Relaxed structures: Pm-3m ScAl3(100) on F-43m AlAs(100)

2 cells of ScAl3(100) on 2 of AlAs(100), with [01-1] along [001]; the film is strained by −1.8% and −1.8% in the plane and +1.3% along its normal. The learned potential PET-MAD placed the film on the substrate, for up to three pairs of terminations. DFT then relaxed up to 6 Å on each side of the interface, with the rest of the substrate held and the rest of the film rigid, and the same atoms of each slab alone.

The interface (32 Al, 14 As and 6 Sc atoms), relaxed in r2SCAN+rVV10:
52
Lattice="4.0073 4.0073 0 -4.0073 4.0073 0 0 0 44.8" pbc="T T F"
As -2.002 3.728 7.278
As 2.004 4.293 7.28
Al 2.007 2.007 7.457
Al -4.006 4.005 8.75
Al 0 4.005 8.75
As 0.015 2 10.2
As -0.015 6.009 10.2
Al -2.004 2.004 11.613
Al 2.004 2.004 11.613
As -2.004 4.007 13.029
As 2.004 4.007 13.029
Al 0 0 14.446
Al 0 4.007 14.446
As 0 2.004 15.863
As 0 6.011 15.863
Al -2.004 2.004 17.28
Al 2.004 2.004 17.28
As -2.004 4.007 18.697
As 2.004 4.007 18.697
Al 0 0.002 20.115
Al 0 4.009 20.097
As -0.001 2.019 21.517
As -0.001 5.999 21.517
Al -2.005 2.006 22.94
Al 2.003 2.007 22.939
As -2.264 4.011 24.357
As 2.258 4.01 24.359
Al -0.004 4.011 25.151
Sc -2.048 4.013 27.1
Sc 2.036 4.013 27.102
Al -0.006 2.081 27.293
Al -0.006 5.945 27.291
Al 1.997 2.009 29.216
Al -0.007 4.013 29.243
Al 4.001 4.013 29.207
Al 1.997 6.017 29.216
Al -0.007 2.022 31.316
Sc -2.023 4.013 31.299
Sc 2.009 4.013 31.299
Al -0.007 6.004 31.316
Al -0.006 0.007 33.364
Al 1.995 2.008 33.365
Al -0.006 4.014 33.364
Al 1.996 6.016 33.365
Sc -2.013 4.012 35.41
Sc 1.994 4.012 35.41
Al -0.008 2.01 35.471
Al -0.008 6.017 35.471
Al 1.996 2.008 37.544
Al -0.009 4.014 37.544
Al 3.998 4.014 37.544
Al 1.996 6.015 37.544

The strained slab of Pm-3m ScAl3(100) alone (18 Al and 6 Sc atoms), relaxed in r2SCAN+rVV10:
24
Lattice="4.0073 4.0073 0 -4.0073 4.0073 0 0 0 24" pbc="T T F"
Sc -2.012 4.01 6.77
Sc 1.995 4.01 6.77
Al -0.008 2.006 6.926
Al -0.009 6.013 6.926
Al 1.995 2.006 8.864
Al -0.009 4.01 8.863
Al 3.999 4.01 8.863
Al 1.995 6.013 8.864
Sc -2.012 4.009 10.945
Sc 1.995 4.009 10.945
Al -0.009 2.006 10.961
Al -0.009 6.013 10.961
Al 1.994 2.005 13.011
Al -0.007 4.011 13.009
Al 4 4.011 13.009
Al 1.994 6.012 13.011
Al -0.01 2.006 15.117
Sc -2.015 4.009 15.055
Sc 1.993 4.009 15.055
Al -0.01 6.013 15.117
Al 1.994 2.005 17.189
Al -0.011 4.011 17.19
Al 3.997 4.011 17.19
Al 1.994 6.012 17.189

The interface (32 Al, 14 As and 6 Sc atoms), relaxed in r2SCAN+rVV10:
52
Lattice="4.0073 4.0073 0 -4.0073 4.0073 0 0 0 43.2" pbc="T T F"
As -2.002 3.728 6.599
As 2.004 4.293 6.601
Al 2.007 2.007 6.778
Al -4.006 4.005 8.071
Al 0 4.005 8.071
As 0.015 2 9.521
As -0.015 6.009 9.521
Al -2.004 2.004 10.934
Al 2.004 2.004 10.934
As -2.004 4.007 12.35
As 2.004 4.007 12.35
Al 0 0 13.767
Al 0 4.007 13.767
As 0 2.004 15.184
As 0 6.011 15.184
Al -2.004 2.004 16.601
Al 2.004 2.004 16.601
As -2.004 4.007 18.018
As 2.004 4.007 18.018
Al 0 4.007 19.417
Al 0 0 19.45
As -0.001 2.031 20.853
As -0.001 5.984 20.853
Al 2.003 2.004 22.29
Al 2.003 6.011 22.29
As -2.314 4.007 23.677
As 2.308 4.007 23.678
Al -0.003 4.007 24.415
Al -2.034 4.008 26.231
Al 2.027 4.008 26.231
Al -0.003 2.112 26.318
Al -0.003 5.903 26.318
Sc 2 2.004 28.337
Al -0.003 4.008 28.322
Al 4.004 4.008 28.25
Sc 2 6.011 28.337
Al -0.004 1.995 30.389
Al -1.995 4.008 30.374
Al 1.988 4.008 30.374
Al -0.004 6.021 30.389
Sc 2 2.004 32.442
Al -0.003 4.008 32.436
Al 4.004 4.009 32.436
Sc 2 6.011 32.442
Al -0.001 2.009 34.526
Al -2.006 4.01 34.527
Al 2.002 4.01 34.527
Al -0.001 6.016 34.526
Al -0.003 0.004 36.575
Sc -2.006 2.006 36.561
Sc 2.001 2.006 36.561
Al -0.002 4.011 36.575

The strained slab of Pm-3m ScAl3(100) alone (18 Al and 6 Sc atoms), relaxed in r2SCAN+rVV10:
24
Lattice="4.0073 4.0073 0 -4.0073 4.0073 0 0 0 24" pbc="T T F"
Al -0.004 2.006 6.844
Al -2.008 4.009 6.844
Al 1.999 4.009 6.844
Al -0.005 6.013 6.844
Sc 1.999 2.006 8.936
Al -0.004 4.01 8.903
Al 4.003 4.01 8.903
Sc 1.999 6.013 8.936
Al -0.004 2.006 10.992
Al -2.008 4.009 10.992
Al 1.999 4.009 10.992
Al -0.004 6.014 10.992
Al -0.003 0.003 13.05
Al -0.003 4.01 13.05
Sc 2 2.005 13.055
Sc 2 6.012 13.055
Al -0.001 2.01 15.14
Al -2.006 4.011 15.14
Al 2.002 4.011 15.14
Al -0.001 6.017 15.14
Al -0.002 0.005 17.189
Sc -2.006 2.007 17.174
Sc 2.001 2.007 17.174
Al -0.002 4.012 17.189

The interface (32 Al, 14 As and 6 Sc atoms), relaxed in r2SCAN+rVV10:
52
Lattice="4.0073 4.0073 0 -4.0073 4.0073 0 0 0 44.8" pbc="T T F"
As -2.001 3.984 6.562
Al -3.483 4.006 8.354
Al -0.526 4.009 8.358
As 0.004 2.005 9.671
As 0 6.012 9.673
Al 2.004 2.027 11.102
Al 2.005 5.987 11.1
As -2.004 4.007 12.511
As 2.004 4.007 12.511
Al 0 0 13.928
Al 0 4.007 13.928
As 0 2.004 15.345
As 0 6.011 15.345
Al -2.004 2.004 16.761
Al 2.004 2.004 16.761
As -2.004 4.007 18.178
As 2.004 4.007 18.178
Al 0 0 19.595
Al 0 4.007 19.595
As 0.005 2.004 20.977
As 0.004 6.011 21.046
Al -1.946 2.003 22.433
Al 1.956 2.003 22.436
As -1.998 4.005 23.854
As 2.01 4.008 23.853
Al 0.006 4.459 25.23
Al 0.006 7.561 25.229
As 0.021 2.002 26.207
Al -1.914 2.002 27.865
Al 1.967 2.002 27.858
Al 0.025 4.081 27.879
Al 0.026 7.938 27.879
Al 0.026 2.002 29.902
Sc -1.977 4.008 29.943
Sc 2.03 4.005 29.943
Al 0.027 6.01 29.985
Al -1.979 2.002 32.004
Al -3.98 4.03 32.003
Al 0.027 3.982 32.003
Al -1.973 6.01 32.004
Al 0.028 2.003 34.058
Sc -1.976 4.006 34.063
Sc 2.031 4.006 34.063
Al 0.028 6.01 34.058
Al -1.975 2.004 36.148
Al -3.978 4.011 36.148
Al 0.03 4.011 36.148
Al -1.975 6.011 36.148
Al 0.028 2.006 38.197
Sc -1.975 4.008 38.182
Sc 2.032 4.008 38.182
Al 0.028 6.013 38.197
